Relaxed point defects in MgZn4Te5 (I-4)

Each is one defect in a periodic cell, named by the atoms that it adds and removes. Nearby atoms may have rearranged, and its site needn't be the most stable one. Unless it was free, the lattice is the bulk crystal's, which may come from another functional.

One Te vacancy (Mg5Te24Zn20, charge +2), relaxed in r2SCAN:
49
Lattice="0 9.7756 0 -9.7756 0 0 -4.8878 4.8878 15.4732" pbc="T T T"
Te -2.925 3.899 1.413
Te -6.845 5.877 1.405
Te -4.885 9.777 1.537
Te -8.719 2.017 1.591
Te -1.056 7.76 1.595
Zn -1.209 2.497 2.67
Zn -8.56 7.279 2.66
Mg -4.889 4.888 3.105
Zn -2.967 8.84 3.099
Zn -6.808 10.717 3.093
Te -7.744 8.762 4.593
Te -2.023 10.791 4.599
Te -5.906 2.861 4.687
Te -3.866 6.914 4.685
Zn -5.826 7.855 6.18
Mg -9.774 9.769 6.171
Zn -3.951 11.685 6.185
Zn -7.401 3.681 6.611
Zn -2.397 6.083 6.621
Te -2.871 3.815 7.689
Te -6.904 5.945 7.681
Te -4.883 9.767 7.739
Te -10.768 7.808 7.863
Te -8.784 11.726 7.866
Mg -4.89 4.881 9.336
Zn -8.808 6.783 9.35
Zn -2.966 8.844 9.343
Zn -6.798 10.698 9.339
Zn -10.738 2.975 9.351
Te -7.761 8.733 10.776
Te -11.791 10.813 10.78
Te -9.779 4.885 10.859
Te -3.869 6.914 10.897
Te -5.912 12.63 10.901
Zn -7.833 3.912 12.378
Zn -11.728 5.861 12.377
Zn -5.867 7.828 12.372
Mg -9.774 9.777 12.379
Zn -3.913 11.72 12.374
Te -6.916 5.906 13.852
Te -4.888 9.774 13.889
Te -12.636 13.641 13.851
Te -10.817 7.755 13.968
Te -8.733 11.795 13.976
Mg -4.887 4.886 15.413
Zn -8.845 6.804 15.411
Zn -12.764 8.804 15.396
Zn -6.783 10.745 15.403
Zn -10.706 12.753 15.411

One Te vacancy (Mg5Te24Zn20, charge -2), relaxed in r2SCAN:
49
Lattice="0 9.7756 0 -9.7756 0 0 -4.8878 4.8878 15.4732" pbc="T T T"
Zn -5.875 7.845 0.006
Zn -7.894 3.833 0.078
Zn -1.89 5.927 0.083
Mg -9.783 9.766 0.234
Te -2.854 3.862 1.444
Te -6.934 5.89 1.455
Te -4.894 9.768 1.551
Te -8.896 2.132 1.814
Te -0.888 7.627 1.819
Mg -4.886 4.885 3.019
Zn -6.865 1.005 3.085
Zn -2.92 8.761 3.083
Zn -1.354 3.515 3.712
Zn -8.411 6.222 3.761
Te -7.765 8.76 4.589
Te -2.01 10.787 4.583
Te -5.855 2.868 4.688
Te -3.912 6.901 4.697
Zn -1.929 5.162 5.423
Zn -7.849 4.568 5.477
Zn -5.875 7.904 6.22
Zn -3.892 11.664 6.211
Mg -9.77 9.787 6.257
Te -2.86 3.866 7.649
Te -10.825 7.613 7.633
Te -8.714 11.971 7.619
Te -6.905 5.931 7.663
Te -4.878 9.783 7.785
Zn -10.679 2.933 9.191
Mg -4.886 4.886 9.233
Zn -8.867 6.858 9.206
Zn -12.633 8.74 9.208
Zn -6.905 10.82 9.193
Te -7.785 8.784 10.733
Te -11.758 10.784 10.731
Te -9.775 4.889 10.819
Te -3.866 6.899 10.886
Te -5.906 12.647 10.884
Zn -7.845 3.93 12.383
Zn -11.715 5.833 12.384
Zn -5.873 7.855 12.366
Mg -9.776 9.774 12.403
Zn -13.68 11.69 12.366
Te -6.855 5.88 13.894
Te -4.889 9.774 13.925
Te -12.703 13.661 13.898
Te -10.818 7.74 14.005
Te -8.74 11.803 14.009
Zn -8.803 6.796 15.471

One Te vacancy (Mg5Te24Zn20, charge +1, atomic moments summing to 0.4 μB), relaxed in r2SCAN:
49
Lattice="0 9.7756 0 -9.7756 0 0 -4.8878 4.8878 15.4732" pbc="T T T"
Te -2.931 3.892 1.41
Te -6.841 5.86 1.408
Te -4.871 9.748 1.516
Te -8.727 2.006 1.57
Te -1.05 7.733 1.588
Zn -1.214 2.474 2.668
Zn -8.552 7.265 2.675
Zn -6.768 0.967 3.063
Mg -4.886 4.869 3.126
Zn -2.96 8.817 3.105
Te -5.932 2.866 4.646
Te -7.732 8.793 4.56
Te -2.011 10.768 4.595
Te -3.898 6.923 4.696
Zn -3.98 1.961 6.136
Zn -5.839 7.917 6.223
Mg -9.748 9.779 6.183
Zn -2.399 6.104 6.623
Zn -6.784 3.464 7.089
Te -7.014 6.048 7.627
Te -2.843 3.826 7.666
Te -4.902 9.844 7.751
Te -10.811 7.85 7.879
Te -8.81 11.745 7.852
Mg -5.008 4.852 9.175
Zn -10.732 2.963 9.338
Zn -3.028 8.847 9.345
Zn -6.868 10.741 9.337
Zn -8.824 6.84 9.351
Te -9.783 4.896 10.846
Te -3.911 6.855 10.847
Te -7.769 8.753 10.812
Te -11.817 10.813 10.79
Te -5.923 12.655 10.91
Zn -11.747 5.859 12.336
Zn -5.86 7.803 12.35
Zn -7.844 3.92 12.372
Mg -9.796 9.78 12.377
Zn -3.938 11.731 12.369
Te -12.636 13.642 13.847
Te -6.919 5.903 13.857
Te -4.883 9.761 13.874
Te -10.829 7.743 13.957
Te -8.732 11.788 13.969
Mg -4.894 4.871 15.41
Zn -8.856 6.795 15.408
Zn -12.767 8.797 15.395
Zn -6.781 10.719 15.39
Zn -10.709 12.73 15.404

One Mg vacancy (Mg4Te25Zn20, charge -2), relaxed in r2SCAN:
49
Lattice="0 9.7756 0 -9.7756 0 0 -4.8878 4.8878 15.4732" pbc="T T T"
Zn -7.89 3.841 0.072
Zn -1.881 5.924 0.077
Te -8.828 1.875 1.502
Te -2.858 3.868 1.468
Te -6.915 5.901 1.465
Te -0.94 7.901 1.491
Te -4.884 9.769 1.529
Zn -6.882 1.013 2.99
Zn -10.663 2.922 3.013
Zn -8.89 6.845 3.004
Zn -2.884 8.754 2.989
Mg -4.886 4.886 3.05
Te -7.758 8.76 4.54
Te -2.014 10.783 4.547
Te -9.774 4.888 4.616
Te -5.915 2.868 4.686
Te -3.86 6.908 4.687
Zn -5.866 7.855 6.149
Zn -3.913 11.695 6.147
Zn -7.851 3.921 6.171
Zn -11.704 5.85 6.169
Mg -9.771 9.772 6.154
Te -2.876 3.862 7.667
Te -6.895 5.908 7.668
Te -4.882 9.772 7.735
Te -10.791 7.757 7.799
Te -8.75 11.785 7.8
Zn -10.742 2.954 9.297
Mg -4.888 4.88 9.316
Zn -8.805 6.807 9.302
Zn -2.962 8.784 9.319
Zn -6.807 10.75 9.32
Te -9.774 4.88 10.848
Te -7.754 8.747 10.782
Te -11.792 10.791 10.78
Te -3.879 6.897 10.925
Te -5.898 12.641 10.928
Mg -9.775 9.769 12.422
Zn -7.817 3.993 12.464
Zn -11.74 5.769 12.455
Zn -5.908 7.769 12.481
Zn -13.643 11.767 12.479
Te -4.885 9.77 13.935
Te -6.761 5.822 13.976
Te -10.795 7.738 14.001
Te -8.755 11.797 14.004
Te -12.787 13.715 13.969
Zn -8.734 6.769 15.398
Zn -10.818 12.774 15.395

One Mg vacancy (Mg4Te25Zn20, charge -1, atomic moments summing to 0.6 μB), relaxed in r2SCAN:
49
Lattice="0 9.7756 0 -9.7756 0 0 -4.8878 4.8878 15.4732" pbc="T T T"
Zn -7.881 3.841 0.08
Zn -1.881 5.923 0.095
Te -8.844 1.876 1.484
Te -2.859 3.874 1.475
Te -6.928 5.907 1.462
Te -0.951 7.922 1.471
Te -4.896 9.768 1.54
Zn -6.895 1.004 3.014
Zn -10.656 2.926 3.027
Zn -8.893 6.85 3.013
Zn -2.872 8.75 3.018
Mg -4.893 4.887 3.065
Te -7.775 8.759 4.54
Te -2.02 10.791 4.544
Te -9.776 4.895 4.61
Te -5.93 2.868 4.681
Te -3.862 6.908 4.69
Zn -5.866 7.855 6.149
Zn -3.915 11.694 6.15
Zn -7.854 3.921 6.177
Zn -11.699 5.85 6.174
Mg -9.78 9.775 6.162
Te -2.871 3.861 7.663
Te -6.896 5.91 7.662
Te -4.885 9.771 7.728
Te -10.787 7.753 7.802
Te -8.751 11.784 7.803
Zn -10.732 2.951 9.297
Mg -4.884 4.88 9.305
Zn -8.797 6.802 9.295
Zn -2.952 8.797 9.302
Zn -6.806 10.736 9.31
Te -7.747 8.734 10.789
Te -11.784 10.792 10.777
Te -9.76 4.883 10.861
Te -3.855 6.9 10.91
Te -5.898 12.631 10.913
Mg -9.77 9.762 12.42
Zn -7.806 3.934 12.451
Zn -11.733 5.77 12.451
Zn -5.853 7.797 12.452
Zn -13.642 11.757 12.454
Te -6.791 5.846 13.936
Te -4.882 9.78 13.938
Te -12.809 13.718 13.95
Te -10.779 7.724 14.006
Te -8.773 11.797 14.016
Zn -10.83 12.777 15.417
Zn -8.74 6.776 15.454

One Zn vacancy (Mg5Te25Zn19, charge -2), relaxed in r2SCAN:
49
Lattice="0 9.7756 0 -9.7756 0 0 -4.8878 4.8878 15.4732" pbc="T T T"
Mg -9.722 0.052 0.075
Zn -5.894 7.823 0.091
Te -6.951 5.838 1.389
Te -2.871 3.867 1.469
Te -8.704 2.113 1.555
Te -1.007 7.746 1.604
Te -4.883 9.802 1.551
Zn -6.91 0.983 3.035
Zn -10.687 2.903 3.013
Mg -4.95 4.93 2.998
Zn -8.713 6.793 3.024
Zn -2.956 8.794 3.058
Te -9.777 4.886 4.615
Te -7.757 8.756 4.578
Te -2.023 10.791 4.569
Te -5.904 2.879 4.682
Te -3.871 6.894 4.698
Zn -7.852 3.915 6.149
Zn -11.69 5.856 6.167
Zn -5.854 7.854 6.177
Mg -9.781 9.77 6.17
Zn -3.931 11.712 6.165
Te -2.872 3.872 7.669
Te -6.898 5.899 7.662
Te -4.876 9.778 7.745
Te -10.798 7.757 7.807
Te -8.758 11.79 7.791
Zn -10.752 2.94 9.295
Mg -4.882 4.9 9.307
Zn -8.797 6.808 9.29
Zn -2.955 8.8 9.335
Zn -6.822 10.743 9.298
Te -9.771 4.875 10.829
Te -7.773 8.758 10.769
Te -11.79 10.794 10.794
Te -3.867 6.9 10.926
Te -5.914 12.649 10.898
Zn -5.851 7.927 12.443
Zn -7.852 13.683 12.425
Zn -11.644 5.902 12.459
Mg -9.805 9.697 12.464
Zn -3.979 11.649 12.454
Te -6.869 5.895 13.865
Te -12.648 13.641 13.861
Te -4.808 9.73 13.992
Te -8.779 11.79 14.012
Te -10.874 7.772 14.07
Zn -8.84 6.844 15.388
Zn -6.769 10.712 15.403

One Zn vacancy (Mg5Te25Zn19, charge -1, atomic moments summing to 0.6 μB), relaxed in r2SCAN:
49
Lattice="0 9.7756 0 -9.7756 0 0 -4.8878 4.8878 15.4732" pbc="T T T"
Zn -1.899 5.843 0.001
Mg -9.718 0.054 0.083
Zn -5.888 7.827 0.09
Te -6.991 5.842 1.353
Te -8.713 2.141 1.534
Te -2.884 3.86 1.471
Te -1.019 7.765 1.62
Te -4.893 9.803 1.552
Zn -6.922 0.987 3.035
Zn -10.682 2.898 3.032
Mg -4.973 4.907 2.995
Zn -8.723 6.795 3.035
Zn -2.968 8.794 3.091
Te -9.783 4.888 4.618
Te -7.758 8.755 4.567
Te -2.028 10.794 4.572
Te -5.923 2.875 4.679
Te -3.888 6.879 4.687
Zn -7.855 3.916 6.163
Zn -11.694 5.854 6.171
Zn -5.852 7.852 6.176
Mg -9.778 9.766 6.17
Zn -3.932 11.713 6.163
Te -2.873 3.869 7.664
Te -6.894 5.9 7.663
Te -4.877 9.779 7.737
Te -10.794 7.756 7.808
Te -8.755 11.785 7.795
Zn -10.746 2.943 9.286
Mg -4.879 4.887 9.304
Zn -8.784 6.805 9.289
Zn -2.951 8.801 9.318
Zn -6.814 10.74 9.291
Te -9.756 4.871 10.827
Te -7.745 8.757 10.781
Te -11.776 10.79 10.785
Te -3.847 6.894 10.917
Te -5.907 12.634 10.913
Zn -11.62 5.902 12.445
Zn -5.821 7.868 12.432
Zn -13.691 11.683 12.435
Zn -7.844 13.677 12.425
Mg -9.792 9.689 12.458
Te -6.883 5.894 13.874
Te -12.636 13.659 13.86
Te -4.846 9.778 13.968
Te -8.767 11.782 14.014
Te -10.899 7.784 14.064
Zn -8.853 6.842 15.401

One interstitial Te atom (Mg5Te26Zn20, charge -2), loosely relaxed in r2SCAN:
51
Lattice="0 9.7756 0 -9.7756 0 0 -4.8878 4.8878 15.4732" pbc="T T T"
Zn -3.941 1.911 0.063
Zn -7.851 3.878 0.075
Zn -1.957 5.791 0.064
Te -9.015 1.923 1.424
Te -4.852 9.579 1.397
Te -2.999 3.889 1.577
Te -6.828 5.799 1.565
Te -1.031 7.683 1.658
Zn -7.168 10.17 2.559
Zn -1.04 2.961 3.099
Zn -8.829 6.624 3.097
Zn -2.958 8.829 3.154
Mg -4.98 4.715 3.523
Te -6.257 2.24 3.945
Te -7.86 8.578 4.532
Te -2.067 10.848 4.599
Te -9.751 4.783 4.695
Te -3.787 7 4.788
Zn -4.327 1.851 5.79
Zn -7.678 3.562 5.858
Mg -9.756 9.847 6.174
Zn -5.904 7.84 6.311
Te -5.238 4.172 6.404
Zn -11.595 5.896 6.378
Te -4.878 9.863 7.707
Te -8.626 11.781 7.804
Te -10.813 7.954 7.876
Te -12.179 3.975 8.001
Te -7.174 6.288 7.992
Mg -4.833 5.042 9.051
Zn -2.978 8.96 9.29
Zn -6.698 10.863 9.296
Zn -10.353 3.094 9.452
Zn -8.914 7.22 9.543
Te -11.721 10.894 10.79
Te -3.851 6.987 10.894
Te -5.809 12.815 10.859
Te -9.654 5.071 11.006
Te -7.692 9.028 10.962
Zn -3.904 11.759 12.345
Zn -7.743 3.981 12.406
Zn -11.737 5.878 12.398
Zn -5.792 7.909 12.415
Mg -9.841 9.802 12.462
Te -6.901 5.979 13.882
Te -12.621 13.627 13.888
Te -4.84 9.836 13.978
Te -8.671 11.783 13.953
Te -10.814 7.748 14.051
Zn -10.707 12.543 15.411
Mg -4.992 14.502 15.392

One interstitial Te atom (Mg5Te26Zn20, charge -1, atomic moments summing to 0.6 μB), loosely relaxed in r2SCAN:
51
Lattice="0 9.7756 0 -9.7756 0 0 -4.8878 4.8878 15.4732" pbc="T T T"
Zn -7.842 3.867 0.021
Zn -3.917 1.917 0.06
Zn -1.944 5.79 0.065
Te -4.835 9.604 1.412
Te -8.913 1.939 1.479
Te -6.828 5.791 1.52
Te -2.994 3.887 1.566
Te -0.989 7.695 1.634
Zn -7.044 10.291 2.662
Zn -1.052 2.914 3.054
Zn -8.789 6.626 3.056
Zn -2.904 8.85 3.103
Mg -5.021 4.769 3.472
Te -6.047 2.28 4.201
Te -7.823 8.59 4.51
Te -9.788 4.777 4.626
Te -2.079 10.854 4.609
Te -3.769 6.994 4.714
Zn -7.931 3.33 5.8
Zn -5.752 8.114 6.133
Mg -9.806 9.73 6.113
Zn -4.054 2.28 6.183
Zn -11.633 5.871 6.241
Te -5.801 4.489 6.554
Te -4.786 10.027 7.715
Te -2.554 3.905 7.811
Te -10.829 7.822 7.832
Te -8.719 11.613 7.813
Te -6.744 6.806 8.21
Mg -4.797 4.971 9.19
Zn -2.984 8.89 9.284
Zn -6.734 10.766 9.323
Zn -10.528 12.717 9.351
Zn -8.97 7.033 9.479
Te -11.762 10.829 10.796
Te -9.708 4.927 10.889
Te -3.793 6.948 10.943
Te -5.854 12.743 10.87
Te -7.767 8.925 10.956
Zn -7.783 3.951 12.391
Zn -11.677 5.852 12.411
Zn -5.811 7.861 12.399
Zn -3.926 11.721 12.371
Mg -9.846 9.809 12.485
Te -6.907 5.938 13.871
Te -12.614 13.61 13.869
Te -10.781 7.726 14.04
Te -4.865 9.79 13.963
Te -8.677 11.783 13.973
Zn -10.713 12.574 15.415
Mg -4.945 14.543 15.399

Te in place of one Mg atom (Mg4Te26Zn20, charge +2), loosely relaxed in r2SCAN:
50
Lattice="0 9.7756 0 -9.7756 0 0 -4.8878 4.8878 15.4732" pbc="T T T"
Te -0.012 9.774 -0.001
Zn -3.964 1.96 0.058
Zn -5.805 7.814 0.062
Te -2.866 3.877 1.483
Te -6.894 5.898 1.49
Te -4.886 9.777 1.549
Te -8.678 2.18 1.748
Te -1.086 7.62 1.735
Mg -4.88 4.885 3.121
Zn -1.046 2.991 3.166
Zn -8.712 6.786 3.164
Zn -3.035 8.852 3.186
Zn -6.752 10.708 3.173
Te -7.756 8.758 4.591
Te -2.01 10.798 4.596
Te -5.911 2.877 4.716
Te -9.778 4.898 4.655
Te -3.863 6.901 4.721
Zn -7.844 3.914 6.207
Zn -11.7 5.879 6.22
Zn -5.849 7.855 6.202
Mg -9.77 9.776 6.222
Zn -3.927 11.705 6.196
Te -2.864 3.867 7.649
Te -6.903 5.909 7.654
Te -4.878 9.779 7.736
Te -10.778 7.757 7.822
Te -8.743 11.797 7.81
Zn -10.747 2.953 9.243
Mg -4.885 4.88 9.246
Zn -8.79 6.802 9.27
Zn -2.946 8.818 9.268
Zn -6.809 10.731 9.273
Te -11.77 10.8 10.749
Te -9.783 4.877 10.817
Te -7.764 8.747 10.757
Te -3.86 6.903 10.865
Te -5.907 12.642 10.879
Zn -11.682 5.932 12.311
Zn -5.801 7.912 12.29
Zn -3.954 11.625 12.284
Zn -7.887 13.597 12.304
Mg -9.773 9.774 12.36
Te -7.05 5.977 13.718
Te -12.499 13.557 13.722
Te -4.879 9.775 13.917
Te -10.783 7.753 13.985
Te -8.762 11.79 13.993
Zn -12.691 8.863 15.411
Zn -6.845 10.688 15.407

Te in place of one Mg atom (Mg4Te26Zn20, charge +1, atomic moments summing to 0.6 μB), loosely relaxed in r2SCAN:
50
Lattice="0 9.7756 0 -9.7756 0 0 -4.8878 4.8878 15.4732" pbc="T T T"
Zn -7.86 3.926 0.002
Zn -1.941 5.8 0.011
Zn -3.995 1.968 0.068
Zn -5.776 7.816 0.069
Te -2.877 3.852 1.508
Te -6.895 5.901 1.488
Te -8.735 2.057 1.643
Te -4.887 9.78 1.572
Te -1.118 7.568 1.847
Zn -10.744 2.947 3.103
Mg -4.885 4.892 3.124
Zn -6.823 10.754 3.113
Zn -8.703 6.778 3.189
Zn -3.039 8.854 3.219
Te -7.744 8.774 4.596
Te -2 10.812 4.608
Te -5.91 2.871 4.713
Te -9.765 4.864 4.66
Te -3.88 6.899 4.752
Zn -7.829 3.918 6.207
Zn -11.684 5.867 6.201
Zn -5.859 7.865 6.22
Mg -9.761 9.782 6.219
Zn -3.926 11.713 6.192
Te -2.875 3.879 7.655
Te -6.893 5.913 7.671
Te -4.875 9.789 7.747
Te -10.776 7.755 7.809
Te -8.736 11.805 7.812
Zn -10.754 2.956 9.235
Mg -4.881 4.892 9.276
Zn -8.778 6.826 9.271
Zn -2.94 8.806 9.267
Zn -6.796 10.768 9.285
Te -7.758 8.784 10.75
Te -11.754 10.782 10.732
Te -9.785 4.891 10.777
Te -3.862 6.921 10.889
Te -5.891 12.663 10.916
Zn -7.891 3.902 12.319
Zn -11.642 5.969 12.313
Zn -5.805 7.967 12.312
Zn -13.66 11.675 12.309
Mg -9.753 9.807 12.387
Te -7.121 6.067 13.693
Te -12.378 13.575 13.691
Te -4.869 9.823 13.935
Te -10.8 7.798 14
Te -8.709 11.814 14.012
Te -5.108 14.242 15.143

Mg in place of one Te atom (Mg6Te24Zn20, charge +2), relaxed in r2SCAN:
50
Lattice="0 9.7756 0 -9.7756 0 0 -4.8878 4.8878 15.4732" pbc="T T T"
Te -6.874 5.883 1.409
Te -2.91 3.885 1.45
Te -4.9 9.774 1.54
Te -8.727 2.033 1.617
Te -1.057 7.752 1.6
Zn -8.62 7.079 2.847
Zn -1.059 2.752 2.921
Mg -4.929 4.893 3.09
Zn -2.981 8.857 3.095
Zn -6.814 10.733 3.094
Mg -10.75 5.416 3.862
Te -7.737 8.759 4.592
Te -2.008 10.795 4.594
Te -5.893 2.857 4.694
Te -3.865 6.913 4.688
Zn -5.852 7.866 6.22
Mg -9.769 9.767 6.185
Zn -3.925 11.679 6.189
Zn -2.143 5.95 6.436
Zn -7.445 3.704 6.56
Te -2.872 3.825 7.681
Te -6.91 5.938 7.682
Te -4.879 9.773 7.746
Te -10.776 7.78 7.834
Te -8.785 11.741 7.859
Zn -10.75 2.978 9.341
Mg -4.884 4.893 9.323
Zn -8.819 6.801 9.34
Zn -2.961 8.822 9.329
Zn -6.806 10.711 9.334
Te -7.759 8.739 10.773
Te -11.791 10.803 10.773
Te -9.776 4.887 10.854
Te -3.868 6.915 10.903
Te -5.906 12.635 10.9
Zn -7.833 3.913 12.375
Zn -11.72 5.863 12.376
Zn -5.868 7.835 12.372
Mg -9.772 9.778 12.375
Zn -3.916 11.708 12.372
Te -6.906 5.903 13.858
Te -4.892 9.773 13.901
Te -12.644 13.642 13.851
Te -10.807 7.757 13.979
Te -8.749 11.8 13.979
Mg -14.642 4.919 15.434
Zn -8.84 6.772 15.413
Zn -12.759 8.794 15.412
Zn -6.819 10.727 15.397
Zn -10.727 12.751 15.419

Mg in place of one Te atom (Mg6Te24Zn20, charge +4), loosely relaxed in r2SCAN:
50
Lattice="0 9.7756 0 -9.7756 0 0 -4.8878 4.8878 15.4732" pbc="T T T"
Te -6.833 5.882 1.364
Te -2.921 3.904 1.452
Te -0.984 7.837 1.544
Te -4.9 9.761 1.573
Te -8.676 2.041 1.65
Zn -1.191 2.397 2.676
Zn -8.437 7.333 2.657
Mg -1.937 5.839 3.067
Zn -2.98 8.924 3.12
Mg -5.063 4.837 3.155
Zn -6.789 10.71 3.164
Te -7.711 8.743 4.64
Te -2.005 10.784 4.648
Te -3.831 6.877 4.724
Te -5.909 2.819 4.76
Mg -9.744 9.768 6.222
Zn -3.943 11.672 6.236
Zn -5.933 7.89 6.379
Zn -7.419 3.658 6.662
Zn -2.341 6.042 6.769
Te -2.843 3.768 7.735
Te -6.878 5.897 7.746
Te -4.834 9.759 7.793
Te -10.73 7.814 7.902
Te -8.769 11.701 7.914
Mg -4.841 4.86 9.391
Zn -8.786 6.777 9.392
Zn -12.704 8.818 9.404
Zn -6.779 10.691 9.369
Zn -10.701 12.732 9.405
Te -7.737 8.725 10.789
Te -11.768 10.798 10.811
Te -9.733 4.873 10.882
Te -3.829 6.896 10.939
Te -5.877 12.608 10.922
Zn -5.847 7.825 12.347
Zn -11.667 5.859 12.374
Mg -9.737 9.774 12.372
Zn -13.664 11.709 12.372
Zn -7.786 13.674 12.367
Te -12.574 13.627 13.836
Te -6.878 5.9 13.858
Te -4.843 9.744 13.878
Te -10.799 7.772 13.984
Te -8.718 11.807 13.97
Mg -14.505 5.058 15.299
Zn -8.918 6.601 15.289
Zn -6.759 10.746 15.265
Zn -12.754 8.789 15.401
Zn -10.668 12.758 15.401

Mg in place of one Te atom (Mg6Te24Zn20, charge -2), relaxed in r2SCAN:
50
Lattice="0 9.7756 0 -9.7756 0 0 -4.8878 4.8878 15.4732" pbc="T T T"
Zn -1.984 5.813 0.036
Zn -7.875 3.819 0.054
Mg -9.796 9.706 0.13
Te -2.918 3.707 1.299
Te -6.746 5.814 1.4
Te -4.881 9.75 1.521
Te -8.769 1.97 1.681
Te -0.968 7.584 1.735
Zn -6.707 1.079 3.149
Mg -4.747 4.759 3.085
Zn -2.971 8.729 3.102
Zn -10.749 3.149 3.225
Zn -8.041 6.253 3.641
Mg -10.761 5.586 3.893
Te -1.984 10.745 4.517
Te -7.623 8.814 4.564
Te -5.954 2.964 4.76
Te -3.701 6.779 4.755
Zn -8.856 5.297 5.719
Zn -3.924 1.93 6.041
Zn -5.775 7.884 6.214
Mg -9.711 9.809 6.192
Zn -11.117 5.539 6.611
Te -6.985 5.955 7.592
Te -2.931 3.79 7.736
Te -4.861 9.824 7.742
Te -8.752 11.923 7.679
Te -10.818 7.884 7.918
Mg -5.007 4.848 9.196
Zn -6.927 10.77 9.16
Zn -10.72 12.618 9.226
Zn -8.789 6.889 9.29
Zn -2.996 8.862 9.351
Te -9.793 4.869 10.776
Te -3.945 6.859 10.829
Te -7.741 8.792 10.793
Te -11.804 10.802 10.848
Te -5.93 12.604 10.862
Zn -7.863 3.894 12.317
Zn -11.778 5.786 12.283
Zn -5.86 7.815 12.395
Mg -9.781 9.745 12.41
Zn -3.967 11.689 12.406
Te -6.882 5.823 13.845
Te -10.902 7.685 13.893
Te -12.7 13.632 13.877
Te -4.897 9.745 13.954
Te -8.753 11.8 13.967
Zn -8.9 6.739 15.324
Zn -10.744 12.738 15.457

Mg in place of one Te atom (Mg6Te24Zn20, charge -4), relaxed in r2SCAN:
50
Lattice="0 9.7756 0 -9.7756 0 0 -4.8878 4.8878 15.4732" pbc="T T T"
Zn -2.018 5.835 0.023
Zn -5.853 7.816 0.004
Zn -7.834 3.916 0.079
Mg -0.03 9.768 0.055
Te -2.816 3.789 1.464
Te -6.847 5.901 1.472
Te -4.886 9.767 1.505
Te -8.701 1.965 1.611
Te -1.07 7.728 1.582
Mg -4.845 4.812 3.099
Zn -3.024 8.722 3.117
Zn -6.712 1.032 3.163
Zn -10.249 3.056 3.63
Mg -10.916 5.619 3.687
Zn -8.317 6.135 3.909
Te -1.967 10.691 4.535
Te -7.737 8.804 4.56
Te -5.901 2.905 4.766
Te -3.902 6.863 4.76
Zn -9.129 4.34 5.383
Zn -3.862 1.946 6.066
Zn -5.904 7.895 6.231
Mg -9.72 9.81 6.235
Zn -11.018 5.597 6.323
Te -6.937 5.908 7.633
Te -2.907 3.864 7.703
Te -8.703 11.938 7.69
Te -4.867 9.836 7.752
Te -10.773 7.825 7.905
Zn -10.719 2.904 9.166
Mg -4.953 4.925 9.198
Zn -6.932 10.763 9.196
Zn -8.715 6.858 9.261
Zn -2.969 8.842 9.288
Te -9.776 4.884 10.79
Te -7.719 8.78 10.818
Te -11.799 10.822 10.793
Te -3.894 6.902 10.883
Te -5.904 12.648 10.863
Zn -7.843 3.909 12.327
Zn -11.719 5.837 12.324
Zn -5.846 7.847 12.416
Mg -9.792 9.756 12.356
Zn -3.948 11.717 12.378
Te -6.911 5.883 13.854
Te -10.85 7.746 13.934
Te -8.777 11.791 13.926
Te -12.673 13.652 13.863
Te -4.886 9.788 13.956
Zn -8.852 6.857 15.448

Mg in place of one Te atom (Mg6Te24Zn20, charge +3, atomic moments summing to 0.3 μB), relaxed in r2SCAN:
50
Lattice="0 9.7756 0 -9.7756 0 0 -4.8878 4.8878 15.4732" pbc="T T T"
Te -6.872 5.889 1.394
Te -2.928 3.911 1.451
Te -8.709 2.044 1.641
Te -1.051 7.784 1.583
Te -4.907 9.772 1.554
Zn -8.57 7.182 2.773
Zn -1.102 2.656 2.851
Mg -5.002 4.869 3.112
Zn -2.978 8.918 3.097
Zn -6.813 10.719 3.125
Mg -1.528 5.594 3.409
Te -7.722 8.743 4.615
Te -1.992 10.8 4.621
Te -5.894 2.835 4.717
Te -3.835 6.901 4.672
Mg -9.748 9.768 6.208
Zn -3.928 11.673 6.203
Zn -5.875 7.866 6.286
Zn -7.401 3.67 6.624
Zn -2.259 6.004 6.584
Te -2.843 3.794 7.697
Te -6.878 5.915 7.717
Te -4.853 9.76 7.756
Te -10.751 7.788 7.858
Te -8.762 11.717 7.891
Zn -10.713 2.961 9.374
Mg -4.845 4.872 9.357
Zn -8.798 6.781 9.356
Zn -12.723 8.81 9.352
Zn -6.779 10.693 9.353
Te -7.743 8.723 10.782
Te -11.786 10.796 10.785
Te -9.75 4.879 10.869
Te -3.843 6.904 10.925
Te -5.887 12.623 10.91
Zn -11.684 5.863 12.38
Zn -5.852 7.826 12.37
Mg -9.758 9.775 12.369
Zn -13.679 11.709 12.375
Zn -7.804 13.681 12.375
Te -12.619 13.643 13.847
Te -6.886 5.896 13.87
Te -4.87 9.761 13.899
Te -10.797 7.767 13.99
Te -8.744 11.804 13.974
Zn -6.803 10.739 15.333
Mg -14.579 4.977 15.395
Zn -8.865 6.701 15.365
Zn -12.754 8.79 15.413
Zn -10.712 12.757 15.41

Mg in place of one Te atom (Mg6Te24Zn20, charge +1, atomic moments summing to 0.4 μB), loosely relaxed in r2SCAN:
50
Lattice="0 9.7756 0 -9.7756 0 0 -4.8878 4.8878 15.4732" pbc="T T T"
Mg -0.005 0.037 -0.001
Te -2.918 3.937 1.435
Te -6.845 5.939 1.36
Te -4.896 9.81 1.527
Te -8.747 2.088 1.624
Te -1.019 7.788 1.617
Zn -1.164 2.719 2.875
Zn -8.71 6.816 2.961
Mg -4.922 4.958 3.075
Zn -2.993 8.795 3.064
Zn -6.829 10.739 3.089
Te -7.784 8.759 4.524
Mg -9.812 4.999 4.576
Te -2.049 10.783 4.59
Te -5.901 2.89 4.67
Te -3.872 6.916 4.714
Zn -5.878 7.894 6.124
Mg -9.78 9.739 6.161
Zn -3.943 11.702 6.201
Zn -2.04 5.776 6.265
Zn -7.496 3.742 6.504
Te -2.953 3.828 7.734
Te -6.951 5.972 7.652
Te -4.925 9.776 7.721
Te -10.845 7.743 7.771
Te -8.814 11.758 7.825
Zn -10.786 2.982 9.33
Mg -4.946 4.924 9.32
Zn -8.89 6.831 9.288
Zn -2.988 8.822 9.279
Zn -6.826 10.732 9.314
Te -9.792 4.899 10.836
Te -7.783 8.744 10.751
Te -11.806 10.792 10.763
Te -3.882 6.932 10.895
Te -5.928 12.647 10.894
Zn -7.847 3.936 12.375
Zn -11.73 5.866 12.373
Zn -5.877 7.857 12.369
Mg -9.783 9.785 12.376
Zn -3.925 11.718 12.368
Te -12.672 13.669 13.845
Te -6.91 5.926 13.854
Te -4.911 9.798 13.897
Te -10.819 7.763 13.972
Te -8.748 11.818 13.963
Zn -8.826 6.83 15.429
Zn -12.748 8.851 15.41
Zn -6.794 10.817 15.438
Zn -10.723 12.796 15.4
